Computed properties of Rb2BaSiSe4 (I-42m)

Rb2BaSiSe4 was built from Na2BaSiSe4 (I-42m; itself a constructed crystal) by replacing Na by Rb.

Method
The geometry is from HSE06 (VASP, 520 eV cutoff) under symmetry constraints. Values from r2SCAN (VASP) and the machine-learned potential MACE-MPA-0 follow a separate relaxation.

Computing times, on virtual CPUs of a shared Intel Xeon server
Method | k-points | One run
HSE06 (VASP) | 3×3×3 | not given
r2SCAN (VASP) | 5×5×5 | not given
rSCAN (GPAW) | 5×5×5 | 5.2 min on 2 CPUs
HSEsol (VASP) | 3×3×3 | not given
MACE-MPA-0 | n/a | under 1 s on 1 CPU
One run is the wall time to compute the 8-atom cell from scratch, at fixed geometry with those k-points, plus any analysis of its bands, orbitals and charges, which differs between methods. Semilocal runs correct the energies, forces and stresses of HSE06 (VASP) for a coarse k-mesh, and a single run's time leaves them out.

A machine-learned potential finds that this structure, once disturbed, distorts and gains at least 54 meV per atom. The HSE06 k-mesh is coarse, which can put its gap about 0.05 eV off.

Structure
data_Rb2BaSiSe4
_symmetry_space_group_name_H-M 'I-42m'
_symmetry_Int_Tables_number 121
_cell_length_a 8.678
_cell_length_b 8.678
_cell_length_c 7.846
_cell_angle_alpha 90
_cell_angle_beta 90
_cell_angle_gamma 90
loop_
_atom_site_label
_atom_site_fract_x
_atom_site_fract_y
_atom_site_fract_z
Rb1 0 0.5 0.25
Si1 0 0 0.5
Se1 0.1528 0.1528 0.3338
Ba1 0 0 0

Ba has 4 Se at 3.22 Å; Si has 4 Se at 2.28 Å.

Properties
Property | HSE06 | r2SCAN | MACE-MPA-0
Band gap (eV) | 2.98 | 2.53 | n/a
Formation energy (eV/atom) | −1.277 | −1.330 | −1.129
Volume per atom (Å³) | 36.93 | 36.57 | 37.44
Harmonic-mean electron mass (m_e) | n/a | 0.327 | n/a
Highest TO phonon at Γ (cm⁻¹) | n/a | n/a | 373

In HSE06 the gap is indirect. Local-orbital PBEsol+D3 in the program SIESTA disagrees on the volume per atom, giving 33.53 Å³. LDA in the program Quantum ESPRESSO disagrees on the band gap, giving 1.74 eV.

Stability
At 0 K, PBEsol in the program GPAW finds it unstable, with imaginary vibration at the zone centre (down to 30i cm⁻¹).